Relaxed surfaces of ZnSbNi (F-43m)

Miller indices refer to the conventional cell with roughly a = 5.8 Å. A slab's termination, or an adsorbate's site, needn't be the most stable one. Unless it was free, the lattice is the bulk crystal's, which may come from another functional.

A (111) slab with C added as an adsorbate (CNi9Sb9Zn9), relaxed in RPBE with the first 18 atoms held:
28
Lattice="0 7.3678 0 -6.3807 3.6839 0 0 0 22.9631" pbc="T T F"
Zn -2.127 1.228 6.1
Zn -4.254 4.912 6.1
Zn 0 4.912 6.1
Ni -4.254 2.456 6.806
Ni 0 2.456 6.806
Ni -2.127 6.14 6.806
Sb 0 0 7.557
Sb -2.127 3.684 7.557
Sb -4.254 7.368 7.557
Zn -4.254 2.456 9.363
Zn 0 2.456 9.363
Zn -2.127 6.14 9.363
Ni 0 0 10.232
Ni -2.127 3.684 10.232
Ni -4.254 7.368 10.232
Sb -2.127 1.228 11.1
Sb -4.254 4.912 11.1
Sb 0 4.912 11.1
Zn 0 7.154 12.771
Zn -2.218 3.793 12.978
Zn -4.163 7.476 12.978
Ni -1.835 1.349 13.748
Ni 0 4.912 13.703
Ni -4.546 5.033 13.748
C 0 1.439 13.935
Sb -4.178 2.427 14.631
Sb -2.203 6.111 14.631
Sb 0 2.998 15.358

A (111) slab with C added as an adsorbate (CNi9Sb9Zn9), relaxed in RPBE with the first 18 atoms held:
28
Lattice="0 7.3678 0 -6.3807 3.6839 0 0 0 22.9631" pbc="T T F"
Sb -4.254 2.456 5.934
Sb 0 2.456 5.934
Sb -2.127 6.14 5.934
Ni -2.127 1.228 6.766
Ni -4.254 4.912 6.766
Ni 0 4.912 6.766
Zn 0 0 7.534
Zn -2.127 3.684 7.534
Zn -4.254 7.368 7.534
Sb -2.127 1.228 9.363
Sb -4.254 4.912 9.363
Sb 0 4.912 9.363
Ni 0 0 10.232
Ni -2.127 3.684 10.232
Ni -4.254 7.368 10.232
Zn -4.254 2.456 11.1
Zn 0 2.456 11.1
Zn -2.127 6.14 11.1
Sb -0.031 7.35 12.696
Sb -2.018 3.66 12.91
Sb -4.22 7.474 12.91
Ni -2 6.213 13.663
Ni -4.329 2.84 13.931
Ni -6.086 5.883 13.931
Zn -2.087 1.225 14.465
C -5.132 4.405 14.514
Zn -6.364 8.632 14.465
Zn -3.487 5.354 15.267

A (111) slab with C added as an adsorbate (CNi9Sb9Zn9), relaxed in RPBE with the first 18 atoms held:
28
Lattice="0 7.3678 0 -6.3807 3.6839 0 0 0 22.9631" pbc="T T F"
Sb -4.254 2.456 5.934
Sb 0 2.456 5.934
Sb -2.127 6.14 5.934
Ni -2.127 1.228 6.766
Ni -4.254 4.912 6.766
Ni 0 4.912 6.766
Zn 0 0 7.534
Zn -2.127 3.684 7.534
Zn -4.254 7.368 7.534
Sb -2.127 1.228 9.363
Sb -4.254 4.912 9.363
Sb 0 4.912 9.363
Ni 0 0 10.232
Ni -2.127 3.684 10.232
Ni -4.254 7.368 10.232
Zn -4.254 2.456 11.1
Zn 0 2.456 11.1
Zn -2.127 6.14 11.1
Sb 0 7.229 12.832
Sb -2.202 3.681 12.886
Sb -4.179 7.365 12.886
Ni 0 2.611 13.613
Ni -2.177 6.065 13.718
Ni -4.204 9.749 13.718
Zn 0 4.936 14.455
Zn -2.06 1.199 14.675
Zn -4.32 4.883 14.675
C 0 1.194 14.771
